Relaxed point defects in La2MgGe2 (P4/mbm)

Each is one defect in a periodic cell, named by the atoms that it adds and removes. Nearby atoms may have rearranged, and its site needn't be the most stable one. Unless it was free, the lattice is the bulk crystal's, which may come from another functional.

One La vacancy (Ge24La23Mg12), relaxed in r2SCAN:
59
Lattice="7.6187 7.6187 0 -7.6187 7.6187 0 0 0 13.5158" pbc="T T T"
Ge -4.706 6.722 0.012
Ge -2.908 8.52 0.022
Ge 0.911 10.534 0.013
Ge -0.894 12.339 0.013
Mg 3.715 3.865 0.054
Mg 0.055 7.524 0.054
La -1.278 2.532 2.253
La -2.417 6.243 2.253
La 5.117 6.263 2.253
La 2.453 8.926 2.253
La -5.185 9.011 2.253
La -1.372 10.056 2.253
La 1.368 12.796 2.253
Mg -0.017 0.021 4.507
Ge 0.878 2.885 4.537
Mg -3.788 3.793 4.507
Mg 3.715 3.865 4.451
Ge -0.924 4.687 4.537
Ge -4.706 6.722 4.493
Ge 2.919 6.728 4.51
Mg 0.055 7.524 4.451
Ge -2.908 8.52 4.484
Ge 4.727 8.536 4.514
Ge 0.911 10.534 4.492
Ge -0.894 12.339 4.492
La 1.36 5.169 6.733
La 5.164 6.249 6.746
La -2.434 6.26 6.743
La -5.168 8.994 6.743
La 2.439 8.973 6.746
La -1.363 10.065 6.73
La -1.362 2.447 6.769
La 1.365 12.793 6.753
Ge 0.913 2.916 9.011
Mg 3.811 3.811 9.011
Ge -0.893 4.722 9.011
Ge -4.705 6.723 9.011
Ge 2.903 6.712 9.011
Mg 0.001 7.621 9.011
Ge -2.901 8.527 9.011
Ge 4.699 8.509 9.011
Ge 0.89 10.519 9.011
Mg 3.801 11.43 9.011
Ge -0.909 12.318 9.011
Mg 0.002 15.229 9.011
La -1.362 2.447 11.252
La 1.36 5.169 11.288
La 5.164 6.249 11.275
La -2.434 6.26 11.278
La -5.168 8.994 11.278
La 2.439 8.973 11.275
La -1.363 10.065 11.291
La 1.365 12.793 11.268
Mg -0.017 0.021 13.514
Ge 0.878 2.885 13.484
Mg -3.788 3.793 13.514
Ge -0.924 4.687 13.484
Ge 2.919 6.728 13.511
Ge 4.727 8.536 13.507

One Mg vacancy (Ge24La24Mg11), relaxed in r2SCAN:
59
Lattice="7.6187 7.6187 0 -7.6187 7.6187 0 0 0 13.5158" pbc="T T T"
Ge 0.959 3.002 0
Mg -3.809 3.809 0
Mg 3.809 3.809 0
Ge -0.879 4.733 0
Ge -4.617 6.659 0
Ge 2.886 6.74 0
Mg 0 7.619 0
Ge -2.886 8.498 0
Ge 4.617 8.578 0
Ge 0.879 10.504 0
Ge -0.959 12.236 0
La -1.334 2.418 2.196
La 5.201 6.285 2.196
La -5.201 8.952 2.196
La 1.334 12.819 2.196
La 1.374 5.188 2.262
La -2.431 6.245 2.262
La 2.431 8.993 2.262
La -1.374 10.049 2.262
Ge 0.906 2.894 4.491
Mg -3.809 3.809 4.481
Mg 3.809 3.809 4.481
Ge -0.897 4.693 4.501
Ge -4.725 6.713 4.491
Ge 2.926 6.721 4.501
Mg 0 7.619 4.513
Ge -2.926 8.516 4.501
Ge 4.725 8.525 4.491
Ge 0.897 10.545 4.501
Ge -0.906 12.344 4.491
Mg 0 0 4.552
La -1.363 2.453 6.758
La 1.372 5.167 6.758
La -2.452 6.246 6.758
La 5.165 6.256 6.758
La -5.165 8.982 6.758
La 2.452 8.991 6.758
La -1.372 10.07 6.758
La 1.363 12.784 6.758
Mg 0 0 8.964
Ge 0.906 2.894 9.025
Mg -3.809 3.809 9.035
Mg 3.809 3.809 9.035
Ge -0.897 4.693 9.015
Ge -4.725 6.713 9.025
Ge 2.926 6.721 9.015
Mg 0 7.619 9.003
Ge -2.926 8.516 9.015
Ge 4.725 8.525 9.025
Ge 0.897 10.545 9.015
Ge -0.906 12.344 9.025
La -1.334 2.418 11.32
La 1.374 5.188 11.254
La -2.431 6.245 11.254
La 5.201 6.285 11.32
La -5.201 8.952 11.32
La 2.431 8.993 11.254
La -1.374 10.049 11.254
La 1.334 12.819 11.32

One Ge vacancy (Ge23La24Mg12), relaxed in r2SCAN:
59
Lattice="7.6187 7.6187 0 -7.6187 7.6187 0 0 0 13.5158" pbc="T T T"
Mg -0.019 0.018 0
Ge 0.91 2.927 0
Mg -3.791 3.79 0
Ge -0.883 4.72 0
Ge -4.71 6.718 0
Mg -0.159 7.657 0
Ge -2.906 8.522 0
Ge 4.659 8.469 0
Ge 0.9 10.525 0
Mg -3.771 11.269 0
Ge -0.903 12.328 0
La -1.374 2.436 2.247
La 5.192 6.266 2.245
La 2.457 9.001 2.245
La 1.339 5.148 2.27
La -2.457 6.247 2.263
La -5.181 8.971 2.263
La -1.357 10.071 2.272
La 1.365 12.793 2.252
Ge 0.908 2.922 4.5
Mg 3.805 3.814 4.515
Ge -0.888 4.717 4.5
Ge -4.713 6.715 4.508
Ge 2.906 6.715 4.452
Mg 0.005 7.615 4.515
Mg 7.613 7.615 4.507
Ge -2.91 8.518 4.506
Ge 4.709 8.519 4.5
Ge 0.912 10.529 4.5
Mg 3.805 11.423 4.507
Ge -0.899 12.34 4.5
La -1.364 2.446 6.758
La 1.371 5.18 6.758
La -2.445 6.253 6.758
La 5.168 6.257 6.758
La -5.175 8.983 6.758
La 2.448 8.978 6.758
La -1.363 10.065 6.758
La 1.363 12.791 6.758
Ge 0.908 2.922 9.015
Mg 3.805 3.814 9.001
Ge -0.888 4.717 9.015
Ge -4.713 6.715 9.008
Mg 0.005 7.615 9.001
Mg 7.613 7.615 9.009
Ge -2.91 8.518 9.009
Ge 4.709 8.519 9.016
Ge 0.912 10.529 9.016
Mg 3.805 11.423 9.009
Ge -0.899 12.34 9.016
Ge 2.906 6.715 9.064
La 1.339 5.148 11.246
La -1.357 10.071 11.244
La -1.374 2.436 11.269
La -2.457 6.247 11.253
La 5.192 6.266 11.271
La -5.181 8.971 11.253
La 2.457 9.001 11.271
La 1.365 12.793 11.264
